Relaxed point defects in TaVO5 (P4/n)

Each is one defect in a periodic cell, named by the atoms that it adds and removes. Nearby atoms may have rearranged, and its site needn't be the most stable one. Unless it was free, the lattice is the bulk crystal's, which may come from another functional.

O in place of one Ta atom (O41Ta7V8, charge -4, atomic moments summing to 0.8 μB), loosely relaxed in r2SCAN:
56
Lattice="-6.7489 -6.7489 0 6.7489 -6.7489 0 0 -6.7489 7.9782" pbc="T T T"
O 1.923 -11.743 0.782
Ta 5.087 -8.58 0.816
Ta -1.675 -8.335 0.827
O -3.577 -8.837 1.039
O 3.15 -8.786 1.024
O 0.264 -8.017 0.994
O -2.087 -6.465 1.019
O 1.495 -5.06 1.031
O -1.339 -3.748 0.988
O 0.265 -1.512 0.99
O -1.191 -10.231 1.163
O 4.857 -6.68 1.219
V -1.957 -11.733 1.57
V 1.692 -8.408 1.944
V -5.038 -8.512 1.958
V -1.738 -5.08 2.032
O -0.286 -12.135 2.643
O -3.172 -11.464 2.673
O 1.324 -9.634 2.897
O -4.784 -7.222 2.864
O 2.025 -6.988 2.932
O 3.793 -11.449 2.98
O -5.361 -9.9 2.999
O 5.101 -8.654 3.016
O -1.699 -8.243 3.004
O -0.321 -5.412 3.059
Ta 1.552 -5.096 3.139
O -0.056 -12.08 3.934
Ta -1.715 -15.215 4.823
Ta -1.705 -8.377 4.821
O -2.088 -13.306 4.873
O -1.669 -10.321 4.851
O 0.239 -14.873 5.049
O -4.961 -11.821 4.955
O 3.068 -8.766 5.004
O -3.692 -8.523 4.988
O 0.272 -8.254 5.03
O 5.302 -10.399 5.24
O -1.805 -6.46 5.222
O 2.987 -11.619 5.646
V -1.632 -11.833 5.715
V 1.667 -15.124 5.957
V 1.687 -8.463 5.96
V 4.705 -11.752 6.117
O -0.111 -11.995 6.595
O -2.935 -11.656 6.734
O 1.475 -16.559 6.833
O -4.818 -13.806 6.873
O -1.726 -15.116 6.961
O 1.926 -13.755 6.973
O 1.463 -9.839 6.967
O -1.703 -8.53 6.951
O -0.385 -18.735 7.051
Ta -5.233 -11.827 7.063
Ta 1.765 -11.787 7.205
O 3.837 -11.616 7.807

O in place of one V atom (O41Ta8V7, charge +1, atomic moments summing to 1.7 μB), loosely relaxed in r2SCAN:
56
Lattice="-6.7489 -6.7489 0 6.7489 -6.7489 0 0 -6.7489 7.9782" pbc="T T T"
Ta -1.67 -8.466 0.925
O 1.681 -11.827 0.966
O -3.573 -8.676 0.98
O 1.67 -5.045 1.003
O 0.311 -1.298 1.042
O -1.357 -10.405 1.056
O -1.738 -6.491 1.068
O 4.655 -6.515 1.097
O -1.472 -3.569 1.08
O 0.435 -8.298 1.203
Ta 5.233 -8.369 1.291
O 1.367 -9.122 1.691
V -1.708 -11.817 2
V -4.975 -8.39 1.98
V -1.662 -5.036 2.004
O 0.972 -9.817 2.779
O -0.313 -12.162 2.925
O 3.636 -11.536 2.906
O -5.26 -9.718 2.882
O -1.753 -8.429 2.944
O 1.999 -13.765 3.009
O -3.05 -11.467 2.964
O -0.308 -5.21 2.988
Ta 1.68 -11.848 3.086
O 5.043 -8.443 3.109
O 2.04 -6.976 3.136
Ta 1.74 -5.267 3.168
Ta -1.724 -8.438 4.745
O 1.651 -11.663 4.907
O 0.274 -14.982 5.022
O -5.066 -11.718 5.048
Ta -1.71 -15.193 5.077
O -1.961 -13.241 5.093
O -1.495 -10.371 5.057
O 5.309 -10.415 5.086
O 3.106 -8.767 5.088
O -3.654 -8.685 5.066
O 0.18 -8.21 5.116
O -1.981 -6.506 5.064
V 1.668 -15.182 6.001
V -1.722 -11.793 6.003
V 5.035 -11.834 6.006
V 1.664 -8.43 5.976
O -4.812 -13.778 6.898
O 1.83 -13.719 6.88
O -0.309 -11.98 6.941
O -0.327 -18.856 6.967
O 1.385 -16.554 6.996
O -1.576 -15.177 7.027
O -3.093 -11.558 6.989
O 3.632 -11.559 6.953
O 1.419 -9.782 7.001
Ta -5.096 -11.776 7.071
O -1.773 -8.433 7.069
Ta 1.662 -11.76 7.163
O 3.811 -15.368 7.696

O in place of one V atom (O41Ta8V7, charge -1, atomic moments summing to 1.7 μB), loosely relaxed in r2SCAN:
56
Lattice="-6.7489 -6.7489 0 6.7489 -6.7489 0 0 -6.7489 7.9782" pbc="T T T"
O 3.357 -8.735 0.315
Ta -1.704 -8.461 0.86
Ta 5.075 -8.418 0.924
O 1.655 -11.853 0.954
O -1.309 -10.387 1.048
O -3.594 -8.678 0.95
O 1.655 -5.037 0.989
O 0.364 -1.341 1.05
O -1.72 -6.49 1.07
O 4.831 -6.448 1.086
O -1.256 -3.647 1.101
O 0.378 -8.254 1.285
O 1.304 -9.113 1.722
V -1.638 -11.79 2.014
V -5.008 -8.409 1.976
V -1.601 -5.039 2.016
O 3.646 -11.467 2.836
O 0.92 -9.845 2.785
O -3.04 -11.46 2.911
O -5.278 -9.756 2.879
O 2.03 -13.758 3.015
O -0.269 -12.133 2.994
O 4.992 -8.456 2.994
O -1.831 -8.442 3.012
O -0.278 -5.285 3.048
Ta 1.723 -11.872 3.085
O 2.092 -6.956 3.122
Ta 1.764 -5.246 3.157
Ta -1.722 -8.432 4.827
Ta -1.699 -15.187 4.85
O 1.725 -11.67 4.911
O 0.278 -14.994 4.992
O -5.002 -11.695 5.039
O -1.543 -10.405 5.017
O 3.104 -8.764 5.049
O 0.231 -8.22 4.977
O -2.028 -6.471 5.02
O -1.972 -13.243 5.068
O 5.278 -10.412 5.06
O -3.672 -8.696 5.194
V 1.664 -8.432 5.92
V -1.743 -11.799 5.99
V 5.019 -11.83 5.984
V 1.625 -15.196 6.057
O -4.836 -13.771 6.835
O -0.319 -18.881 6.891
O 1.747 -13.703 6.887
O -0.308 -11.96 6.888
O 1.407 -9.788 6.943
O 1.242 -16.589 6.991
O -1.607 -15.178 6.998
O -3.1 -11.565 7.009
O 3.635 -11.569 6.977
O -1.515 -8.409 7
Ta -5.094 -11.774 7.065
Ta 1.666 -11.75 7.147

O in place of one V atom (O41Ta8V7, charge -3), loosely relaxed in r2SCAN:
56
Lattice="-6.7489 -6.7489 0 6.7489 -6.7489 0 0 -6.7489 7.9782" pbc="T T T"
O 3.287 -8.761 0.396
Ta 4.969 -8.437 0.755
Ta -1.67 -8.445 0.888
O 1.681 -11.871 0.951
O -1.429 -10.441 1.048
O -3.6 -8.71 0.966
O 4.75 -6.465 1.022
O 1.664 -4.961 0.978
O -1.329 -3.659 1.045
O -1.844 -6.457 1.083
O 0.377 -1.413 1.1
O 0.232 -8.417 1.274
O 1.324 -9.217 1.675
V -1.696 -11.843 1.999
V -4.995 -8.423 2.006
V -1.66 -5.015 2.012
O -0.301 -12.203 2.931
O 3.63 -11.454 2.898
O 1.064 -9.929 2.906
O 2.027 -13.733 2.976
O -3.047 -11.497 2.972
O -5.227 -9.766 2.97
O 5.059 -8.442 3.005
O -0.296 -5.262 2.999
Ta 1.672 -11.817 3.106
O -1.84 -8.431 3.054
O 2.065 -6.916 3.057
Ta 1.734 -5.209 3.154
Ta -1.631 -15.167 4.827
O 0.327 -8.176 4.841
Ta -1.642 -8.404 4.882
O 0.34 -14.949 5.041
O -1.933 -13.215 5.05
O -5.06 -11.735 5.048
O 1.656 -11.745 4.955
O -1.48 -10.396 5.023
O -1.972 -6.429 5.002
O 5.333 -10.39 5.067
O 3.152 -8.717 5.054
O -3.613 -8.648 5.284
V 1.68 -8.413 5.873
V -1.728 -11.787 5.982
V 5.037 -11.802 5.984
V 1.672 -15.184 6.13
O -4.854 -13.771 6.836
O -0.335 -18.859 6.939
O -0.327 -11.974 6.931
O 3.616 -11.55 6.918
O 1.39 -9.792 6.858
O -1.32 -8.345 6.895
O 1.237 -16.612 6.972
O -1.601 -15.139 7.009
O 1.747 -13.694 6.985
O -3.115 -11.546 6.955
Ta -5.104 -11.792 7.08
Ta 1.648 -11.736 7.137

O in place of one V atom (O41Ta8V7, charge +2, atomic moments summing to 2.5 μB), loosely relaxed in r2SCAN:
56
Lattice="-6.7489 -6.7489 0 6.7489 -6.7489 0 0 -6.7489 7.9782" pbc="T T T"
Ta -1.642 -8.441 0.921
O 1.653 -11.842 1.001
O -1.331 -10.387 1.03
O -3.559 -8.616 0.98
O 1.664 -5.131 1.017
O -1.495 -3.559 1.037
O -1.672 -6.474 1.123
O 4.694 -6.493 1.122
O 0.329 -1.311 1.057
O 0.476 -8.287 1.235
Ta 5.242 -8.356 1.289
O 1.362 -9.205 1.619
V -1.686 -11.779 2
V -4.953 -8.365 1.982
V -1.662 -4.988 2.008
O 1.057 -9.792 2.805
O 3.624 -11.502 2.893
O -3.058 -11.43 2.929
O -5.209 -9.726 2.889
O -1.739 -8.471 2.942
O 2.004 -13.75 3.005
O -0.306 -12.106 2.958
O -0.298 -5.053 3.009
Ta 1.681 -11.825 3.139
O 5.015 -8.464 3.098
O 1.956 -6.958 3.08
Ta 1.717 -5.08 3.125
Ta -1.73 -8.437 4.744
O 0.257 -14.998 4.977
O -5.012 -11.84 4.97
O 1.669 -11.676 4.953
O -3.667 -8.659 5.049
O -1.954 -6.494 5.006
Ta -1.726 -15.183 5.075
O -1.975 -13.232 5.07
O -1.544 -10.372 5.087
O 5.266 -10.403 5.132
O 3.074 -8.732 5.075
O 0.184 -8.252 5.137
V 1.641 -15.213 5.965
V 5.031 -11.855 6.007
V -1.74 -11.804 6.014
V 1.653 -8.471 6.015
O -0.312 -18.893 6.941
O 1.373 -16.636 6.901
O -4.832 -13.801 6.922
O 1.775 -13.771 6.885
O -0.315 -11.99 6.933
O -1.572 -15.132 7.025
O 3.628 -11.65 6.972
O -3.115 -11.605 7.015
O 1.452 -9.83 7.04
O -1.787 -8.382 7.07
Ta -5.098 -11.831 7.152
Ta 1.657 -11.818 7.159
O 3.803 -15.337 7.705

O in place of one V atom (O41Ta8V7, charge -2, atomic moments summing to 0.9 μB), loosely relaxed in r2SCAN:
56
Lattice="-6.7489 -6.7489 0 6.7489 -6.7489 0 0 -6.7489 7.9782" pbc="T T T"
O 3.25 -8.739 0.556
Ta 4.955 -8.44 0.779
O -3.627 -8.698 0.928
Ta -1.743 -8.458 0.879
O 1.68 -11.864 0.955
O 4.817 -6.439 1.017
O 1.675 -4.999 0.982
O -1.292 -3.662 1.041
O -1.334 -10.392 1.052
O -1.773 -6.48 1.09
O 0.38 -1.37 1.145
O 0.308 -8.251 1.371
O 1.158 -9.25 1.665
V -1.638 -11.822 1.984
V -5.003 -8.431 2.022
V -1.62 -5.016 2.006
O 0.897 -9.858 2.835
O -0.253 -12.184 2.944
O -3.022 -11.502 2.918
O 3.642 -11.43 2.854
O -5.244 -9.782 2.946
O 2.077 -13.753 3.037
O -1.878 -8.449 3.047
O 5.04 -8.439 2.993
O -0.27 -5.259 3.009
Ta 1.729 -11.891 3.086
O 2.086 -6.953 3.084
Ta 1.769 -5.241 3.149
Ta -1.666 -15.173 4.811
O 1.705 -11.687 4.915
Ta -1.668 -8.418 4.88
O 0.303 -8.206 4.862
O 0.306 -14.961 5.006
O -5.009 -11.723 5.04
O -1.496 -10.411 5.014
O 5.311 -10.397 5.046
O -1.99 -6.44 5
O -1.959 -13.227 5.054
O 3.125 -8.741 5.064
O -3.643 -8.685 5.257
V 1.663 -8.424 5.895
V -1.727 -11.797 5.983
V 5.032 -11.806 5.974
V 1.642 -15.187 6.087
O -4.867 -13.767 6.839
O -0.318 -18.844 6.904
O 1.775 -13.697 6.929
O -0.304 -11.989 6.9
O 3.629 -11.54 6.937
O 1.378 -9.793 6.899
O -1.397 -8.37 6.909
O 1.25 -16.593 6.995
O -1.6 -15.165 7.023
O -3.1 -11.549 6.983
Ta -5.087 -11.78 7.065
Ta 1.665 -11.74 7.14

Ta in place of one O atom (O39Ta9V8, charge +3), loosely relaxed in r2SCAN:
56
Lattice="-6.7489 -6.7489 0 6.7489 -6.7489 0 0 -6.7489 7.9782" pbc="T T T"
Ta 5.138 -8.32 0.734
Ta -1.771 -8.456 0.903
O 0.19 -8.282 0.891
O 4.963 -6.435 0.938
O 1.65 -11.926 0.991
O 1.711 -5 0.996
O 0.296 -1.58 0.961
O -1.478 -10.421 1.07
O -3.7 -8.889 1.065
O -2.199 -6.573 1.094
O 3.205 -8.556 1.353
O -1.796 -3.551 1.358
V -1.719 -11.81 1.993
V -5.08 -8.556 1.982
V 1.523 -8.379 1.969
V -1.714 -5.191 2.042
O 1.98 -13.889 2.917
O -3.138 -11.678 2.928
O 1.704 -9.982 2.908
O -0.349 -12.001 3.037
O -5.408 -9.86 3.027
Ta 3.724 -9.793 2.999
O -1.65 -8.445 2.959
O 1.676 -7.041 2.964
O -0.328 -5.336 2.985
Ta 1.546 -12.028 3.135
O 5.12 -8.363 3.128
Ta 1.662 -5.044 3.175
O 4.945 -10.359 4.695
O 3.137 -8.682 4.752
Ta -1.673 -8.422 4.795
O 1.774 -11.928 4.944
O -5.002 -11.796 4.99
O -1.451 -10.374 5.026
O -3.622 -8.652 5.003
O 0.295 -8.242 5.021
O -1.908 -6.449 5.012
Ta -1.532 -14.981 5.103
O -1.915 -13.14 5.1
O 0.345 -14.987 5.19
V 5.039 -11.727 5.853
V 1.759 -8.423 5.864
V 1.832 -15.177 6.09
V -1.661 -11.706 6.061
O -0.254 -18.519 6.749
O -4.769 -13.783 6.844
O 1.595 -9.827 6.812
O 3.72 -11.554 6.915
O -1.731 -8.474 6.931
O -1.834 -15.281 6.969
O 2.039 -13.766 7.029
O -0.244 -11.945 6.996
O -3.057 -11.543 7.017
O 1.674 -16.565 7.056
Ta -5.036 -11.825 7.132
Ta 1.75 -11.786 7.153

Ta in place of one O atom (O39Ta9V8, charge +5), loosely relaxed in r2SCAN:
56
Lattice="-6.7489 -6.7489 0 6.7489 -6.7489 0 0 -6.7489 7.9782" pbc="T T T"
Ta -1.713 -8.416 0.834
Ta 0.262 -13.216 0.854
Ta 4.858 -8.647 0.873
O -1.841 -10.432 0.992
O -3.725 -8.769 1.044
O 2.945 -8.763 1.02
O -2.126 -6.515 1.041
O 1.808 -4.934 1.011
O -1.704 -3.806 1.018
O 0.213 -8.416 1.091
O 4.972 -6.539 1.066
O 0.198 -1.727 1.053
V -1.839 -11.738 2.02
V -5.03 -8.577 2.045
V -1.776 -5.175 2.025
V 1.616 -8.494 2.056
O 1.713 -13.512 2.349
O -0.039 -11.843 2.365
O -0.278 -5.334 2.805
O 1.885 -7.037 2.868
Ta 1.663 -5.084 2.922
O 5.004 -8.495 3.017
O -1.664 -8.38 3.033
O 3.635 -11.696 3.132
O -5.26 -9.88 3.136
O -3.12 -11.701 3.155
O 1.549 -9.844 3.155
Ta 1.753 -11.728 3.342
Ta -1.614 -15.12 4.845
O -1.53 -13.118 4.902
O -5.3 -12.008 4.896
Ta -1.61 -8.37 4.853
O 0.377 -14.901 4.99
O -1.319 -10.338 5.01
O -3.599 -8.386 4.998
O 1.513 -12.013 5.086
O 5.418 -10.343 5.153
O 3.156 -8.24 5.201
O 0.387 -8.125 5.154
O -1.589 -6.372 5.153
V -1.516 -11.764 5.929
V 1.747 -15.074 5.979
V 5.17 -11.729 6.103
V 1.739 -8.312 6.138
Ta -4.926 -11.681 6.6
O -3.063 -11.722 6.757
O 3.659 -11.627 6.835
O 1.604 -9.834 6.848
O 1.556 -16.585 6.857
O -1.647 -15.123 7.001
O -1.733 -8.476 7.039
O 1.881 -13.769 7.082
O -0.263 -11.929 7.082
Ta 1.694 -11.818 7.132
O -0.154 -18.69 7.321
O -5.095 -13.608 7.37

Ta in place of one O atom (O39Ta9V8, charge +7), loosely relaxed in r2SCAN:
56
Lattice="-6.7489 -6.7489 0 6.7489 -6.7489 0 0 -6.7489 7.9782" pbc="T T T"
Ta -1.892 -8.51 0.742
Ta 5.191 -8.126 0.754
O 1.515 -11.923 0.89
O 0.086 -8.284 0.886
O -1.897 -6.575 0.93
O 4.941 -6.316 1.026
O -3.759 -8.826 1.146
O 1.772 -4.724 1.069
O 0.241 -1.85 1.109
O 3.562 -9.029 1.235
O -1.427 -10.341 1.26
V 1.691 -8.262 1.31
V -5.119 -8.602 2.139
V -1.681 -11.739 2.15
O 1.665 -9.726 2.427
O 1.928 -7.02 2.41
O 3.809 -11.607 2.512
V -1.723 -6.146 2.598
Ta 1.526 -11.955 2.81
O -0.237 -5.411 2.772
O 1.851 -13.836 2.974
O -3.099 -11.663 3.042
O -1.768 -8.005 2.959
O 5.087 -8.512 3.096
O -0.318 -12.015 3.195
O -5.297 -9.892 3.241
Ta 3.501 -9.791 3.211
Ta 1.701 -5.09 3.15
O 2.292 -11.09 4.308
O 3.101 -8.493 4.701
O -1.852 -6.299 4.715
O 4.958 -10.287 4.777
Ta -1.635 -8.389 4.908
Ta -1.463 -14.942 5.035
O -5.023 -12.009 4.971
O -1.564 -10.291 5.002
O 0.314 -8.179 4.957
O -1.94 -13.114 5.086
O -3.599 -8.383 5.167
O 0.383 -14.765 5.295
V 5.026 -11.705 5.816
V 1.739 -8.412 5.861
V -1.655 -11.698 6.035
V 1.831 -15.102 6.22
O -0.278 -18.533 6.71
O -0.135 -11.965 6.822
O 3.657 -11.767 6.844
O 1.635 -9.843 6.784
O -1.922 -15.375 6.873
O -4.807 -13.839 6.92
O -1.583 -8.173 6.901
O 1.664 -16.568 7.032
Ta -5.032 -11.871 6.997
O -3.04 -11.561 7.01
Ta 1.754 -11.713 7.295
O 2.043 -13.903 7.516

Ta in place of one O atom (O39Ta9V8, charge +4, atomic moments summing to 0.9 μB), loosely relaxed in r2SCAN:
56
Lattice="-6.7489 -6.7489 0 6.7489 -6.7489 0 0 -6.7489 7.9782" pbc="T T T"
Ta 5.102 -8.313 0.724
O 0.131 -8.265 0.801
Ta -1.803 -8.505 0.899
O 4.899 -6.421 0.906
O 1.628 -11.924 1.003
O 1.722 -4.988 0.984
O 0.257 -1.588 0.962
O -1.453 -10.456 1.12
O -3.729 -8.928 1.089
O -2.239 -6.599 1.057
O 3.248 -8.619 1.428
O -1.751 -3.541 1.454
V 1.464 -8.364 1.906
V -1.631 -5.232 1.907
V -1.758 -11.849 2.004
V -5.121 -8.584 1.989
O 1.953 -13.898 2.9
O -3.15 -11.667 2.941
O 1.857 -10.05 2.864
O -1.623 -8.429 2.944
O 1.701 -7.04 2.938
O -0.333 -5.411 2.947
O -5.459 -9.88 3.031
O -0.407 -12.117 3.09
Ta 1.458 -12.058 3.091
Ta 3.784 -9.778 3.093
O 5.099 -8.316 3.145
Ta 1.651 -5.071 3.188
O 4.989 -10.348 4.689
O 3.145 -8.664 4.752
Ta -1.665 -8.404 4.782
O 1.827 -11.902 4.878
O -5.017 -11.808 5.002
O -1.439 -10.357 5.011
O -3.616 -8.629 4.981
O 0.304 -8.211 5.024
O -1.887 -6.43 5.029
Ta -1.517 -14.943 5.138
O -1.933 -13.112 5.147
O 0.356 -14.935 5.205
V 5.056 -11.715 5.873
V 1.765 -8.406 5.87
V 1.856 -15.157 6.087
V -1.656 -11.666 6.077
O -0.244 -18.502 6.778
O 1.593 -9.814 6.799
O -4.756 -13.774 6.859
O 3.736 -11.521 6.917
O -1.758 -8.486 6.925
O 1.691 -16.549 7.049
O -1.885 -15.328 6.963
O 2.07 -13.746 7.029
O -0.236 -11.92 7.007
O -3.044 -11.499 7.046
Ta -5.024 -11.811 7.136
Ta 1.763 -11.773 7.148

Ta in place of one O atom (O39Ta9V8, charge +6, atomic moments summing to 0.9 μB), loosely relaxed in r2SCAN:
56
Lattice="-6.7489 -6.7489 0 6.7489 -6.7489 0 0 -6.7489 7.9782" pbc="T T T"
Ta 0.266 -13.221 0.831
Ta -1.736 -8.432 0.836
Ta 4.814 -8.698 0.89
O -1.879 -10.453 1.027
O 2.918 -8.788 0.997
O -2.15 -6.529 1.045
O 1.832 -4.92 1.01
O -1.678 -3.831 1.01
O -3.752 -8.79 1.087
O 0.193 -8.443 1.086
O 5.045 -6.551 1.075
O 0.196 -1.668 1.071
V -1.786 -5.2 2.029
V -1.853 -11.742 2.066
V -5.033 -8.588 2.107
V 1.589 -8.511 2.051
O 1.71 -13.478 2.289
O -0.01 -11.833 2.297
O -0.292 -5.378 2.807
O 1.879 -7.055 2.851
Ta 1.637 -5.111 2.89
O 4.977 -8.51 3.007
O -1.659 -8.373 3.041
O 3.639 -11.7 3.144
O -3.135 -11.709 3.173
O -5.285 -9.903 3.158
O 1.538 -9.846 3.165
Ta 1.759 -11.72 3.356
Ta -1.619 -15.117 4.836
O -1.524 -13.113 4.893
O -5.286 -12.025 4.872
Ta -1.605 -8.361 4.861
O 0.372 -14.886 4.969
O -1.311 -10.332 5.006
O -3.598 -8.358 4.981
O 1.514 -12.018 5.089
O 5.426 -10.342 5.142
O 3.152 -8.225 5.189
O 0.395 -8.118 5.165
O -1.563 -6.361 5.174
V -1.504 -11.759 5.925
V 1.746 -15.049 5.959
V 5.187 -11.713 6.112
V 1.749 -8.3 6.141
Ta -4.915 -11.666 6.569
O 1.564 -16.568 6.82
O -3.05 -11.708 6.759
O 3.673 -11.619 6.837
O 1.621 -9.822 6.85
O -1.671 -15.143 7.005
O 1.879 -13.759 7.082
O -0.252 -11.925 7.082
Ta 1.702 -11.809 7.123
O -1.733 -8.473 7.067
O -0.118 -18.649 7.347
O -5.076 -13.578 7.387

Ta in place of one O atom (O39Ta9V8, charge +8, atomic moments summing to 0.8 μB), loosely relaxed in r2SCAN:
56
Lattice="-6.7489 -6.7489 0 6.7489 -6.7489 0 0 -6.7489 7.9782" pbc="T T T"
Ta -1.91 -8.487 0.736
O 1.447 -11.935 0.838
Ta 5.201 -8.105 0.772
O 0.068 -8.269 0.923
O -1.985 -6.541 0.993
O 4.961 -6.299 1.076
O 1.765 -4.705 1.076
O 0.246 -1.893 1.056
O -1.482 -10.329 1.21
O 3.581 -9.041 1.233
O -3.765 -8.816 1.167
V 1.684 -8.258 1.305
V -5.149 -8.609 2.127
V -1.7 -11.693 2.161
O 1.935 -7.017 2.386
O 1.693 -9.741 2.467
Ta 1.497 -11.941 2.679
O 3.684 -11.661 2.664
V -1.735 -6.198 2.659
O -0.259 -5.437 2.768
O 1.748 -13.817 2.926
O -1.732 -8.011 2.982
O -3.12 -11.618 3.052
O 5.128 -8.489 3.076
Ta 1.683 -5.066 3.126
O -0.305 -11.887 3.198
O -5.351 -9.889 3.248
Ta 3.555 -9.743 3.188
O 2.409 -11.157 4.347
O 3.099 -8.489 4.659
O -1.847 -6.306 4.746
O 4.968 -10.264 4.771
Ta -1.426 -14.932 5.037
O -1.915 -13.107 5.044
O -5.035 -12.04 4.952
Ta -1.624 -8.395 4.959
O 0.332 -8.176 4.958
O -1.541 -10.292 5.051
O -3.597 -8.388 5.146
O 0.409 -14.751 5.309
V 5.032 -11.691 5.825
V 1.754 -8.411 5.852
V -1.632 -11.723 6.041
V 1.853 -15.118 6.222
O -0.27 -18.522 6.696
O 1.663 -9.902 6.686
O -0.117 -12.016 6.83
O -1.93 -15.324 6.867
O -4.796 -13.858 6.936
Ta -5.01 -11.889 6.92
O 3.676 -11.784 6.868
O -1.589 -8.142 6.911
O 1.68 -16.588 7.02
O -3.034 -11.604 7.003
Ta 1.767 -11.745 7.312
O 2.06 -13.931 7.546

V in place of one O atom (O39Ta8V9, charge +3, atomic moments summing to 1.8 μB), loosely relaxed in r2SCAN:
56
Lattice="-6.7489 -6.7489 0 6.7489 -6.7489 0 0 -6.7489 7.9782" pbc="T T T"
Ta -1.704 -8.406 0.845
V 0.315 -13.157 0.856
Ta 4.925 -8.562 0.855
O -1.78 -10.418 0.975
O -3.713 -8.74 0.973
O 2.992 -8.641 1.049
O 5.018 -6.523 1.036
O 1.769 -4.982 1.004
O -1.69 -3.751 1.012
O 0.214 -1.655 1.021
O 0.234 -8.383 1.11
O -2.052 -6.491 1.078
V -1.788 -11.749 1.991
V -5.027 -8.519 1.981
V -1.754 -5.111 2.031
V 1.64 -8.458 2.072
O 1.777 -13.498 2.345
O -0.027 -11.853 2.39
O -0.276 -5.238 2.85
O 1.834 -7.012 2.929
Ta 1.69 -5.044 2.902
O 5.008 -8.514 3.019
O -1.697 -8.409 3.023
O -3.105 -11.718 3.104
O 3.641 -11.654 3.111
O 1.584 -9.852 3.109
O -5.221 -9.838 3.068
Ta 1.746 -11.746 3.323
Ta -1.637 -15.165 4.847
O -1.579 -13.155 4.915
O -5.276 -11.926 4.878
Ta -1.624 -8.378 4.856
O 0.359 -14.973 5.006
O -1.374 -10.368 5.021
O -3.623 -8.464 5.028
O 1.52 -12.019 5.069
O 0.357 -8.179 5.133
O -1.641 -6.413 5.132
O 5.343 -10.358 5.185
O 3.14 -8.312 5.213
V -1.56 -11.797 5.942
V 1.725 -15.136 6.008
V 5.16 -11.777 6.141
V 1.71 -8.334 6.154
Ta -4.976 -11.733 6.632
O -3.096 -11.748 6.806
O 3.636 -11.685 6.895
O 1.558 -9.871 6.873
O 1.561 -16.621 6.952
O -1.624 -15.087 7.013
O -1.752 -8.489 7.015
O 1.844 -13.789 7.057
O -0.277 -11.961 7.064
Ta 1.686 -11.831 7.111
O -0.169 -18.716 7.301
O -5.093 -13.642 7.323

V in place of one O atom (O39Ta8V9, charge +5, atomic moments summing to 1.8 μB), loosely relaxed in r2SCAN:
56
Lattice="-6.7489 -6.7489 0 6.7489 -6.7489 0 0 -6.7489 7.9782" pbc="T T T"
V 0.326 -13.158 0.81
Ta 4.883 -8.624 0.868
Ta -1.724 -8.425 0.857
O -1.837 -10.454 1.003
O -3.748 -8.766 1.031
O 2.972 -8.739 1.03
O 5.054 -6.527 1.018
O 1.791 -4.939 1.003
O -1.599 -3.776 1.036
O 0.223 -1.624 1.016
O 0.213 -8.427 1.112
O -2.077 -6.505 1.078
V -1.778 -11.789 1.992
V -5.061 -8.517 2.013
V -1.741 -5.149 2.039
V 1.623 -8.489 2.06
O 1.746 -13.501 2.323
O -0.023 -11.869 2.345
O 1.874 -7.028 2.867
O -0.266 -5.321 2.859
Ta 1.674 -5.072 2.89
O 4.988 -8.496 3.025
O -1.698 -8.405 3.038
O -3.081 -11.73 3.08
O 3.647 -11.666 3.114
O 1.542 -9.851 3.142
O -5.237 -9.842 3.074
Ta 1.764 -11.731 3.339
Ta -1.642 -15.137 4.854
O -1.604 -13.135 4.94
O -5.212 -11.968 4.856
Ta -1.634 -8.382 4.865
O 0.346 -14.924 5.001
O -1.379 -10.36 5.021
O -3.628 -8.395 5.008
O 1.537 -12.03 5.076
O 0.359 -8.148 5.145
O 5.385 -10.361 5.185
O 3.128 -8.285 5.212
O -1.616 -6.388 5.168
V 1.722 -15.087 5.993
V -1.568 -11.776 5.961
V 5.168 -11.753 6.14
V 1.706 -8.315 6.15
Ta -4.955 -11.704 6.581
O -3.085 -11.712 6.845
O 1.548 -16.595 6.873
O 3.648 -11.653 6.871
O 1.567 -9.848 6.858
O -1.66 -15.125 7.028
O -1.767 -8.511 7.033
O 1.846 -13.776 7.089
O -0.273 -11.95 7.064
Ta 1.681 -11.818 7.112
O -0.138 -18.678 7.307
O -5.08 -13.615 7.328

V in place of one O atom (O39Ta8V9, charge +7), loosely relaxed in r2SCAN:
56
Lattice="-6.7489 -6.7489 0 6.7489 -6.7489 0 0 -6.7489 7.9782" pbc="T T T"
V 0.309 -13.231 0.786
Ta 4.801 -8.705 0.876
Ta -1.711 -8.373 0.85
O 5.161 -6.567 0.935
O -1.805 -10.424 0.997
O 2.921 -8.886 1.029
O 1.806 -4.973 1.018
O 0.215 -1.532 1.035
O -3.755 -8.824 1.112
O 0.215 -8.353 1.056
O -2.136 -6.475 1.077
O -1.471 -3.79 1.073
V -1.808 -11.782 1.93
V 1.582 -8.523 2.049
V -5.033 -8.551 2.094
V -1.738 -5.159 2.064
O 1.742 -13.472 2.229
O 0 -11.947 2.199
O 1.927 -7.082 2.864
O -0.274 -5.428 2.902
Ta 1.63 -5.161 2.899
O -3.062 -11.732 3.025
O 4.956 -8.461 2.998
O -1.655 -8.365 3.034
O 3.635 -11.611 3.104
O -5.31 -9.892 3.077
O 1.394 -9.87 3.134
Ta 1.765 -11.719 3.328
Ta -1.661 -15.116 4.837
O -5.105 -12.02 4.883
O -3.65 -8.35 4.898
Ta -1.646 -8.382 4.861
O 0.324 -14.857 4.961
O -1.661 -13.12 4.955
O -1.379 -10.349 4.996
O 1.555 -12.021 5.068
O 5.418 -10.349 5.196
O 3.103 -8.277 5.214
O 0.351 -8.112 5.227
O -1.592 -6.371 5.241
V 1.719 -15.044 5.923
V -1.563 -11.754 5.959
V 5.176 -11.72 6.17
V 1.714 -8.314 6.185
Ta -4.892 -11.647 6.602
O 1.513 -16.566 6.781
O -3.054 -11.647 6.907
O 3.667 -11.603 6.893
O 1.581 -9.837 6.89
O -1.704 -15.109 7.024
O -0.259 -11.954 7.047
O -1.828 -8.559 7.043
O 1.906 -13.776 7.059
Ta 1.681 -11.831 7.123
O -0.078 -18.707 7.432
O -5.086 -13.57 7.478
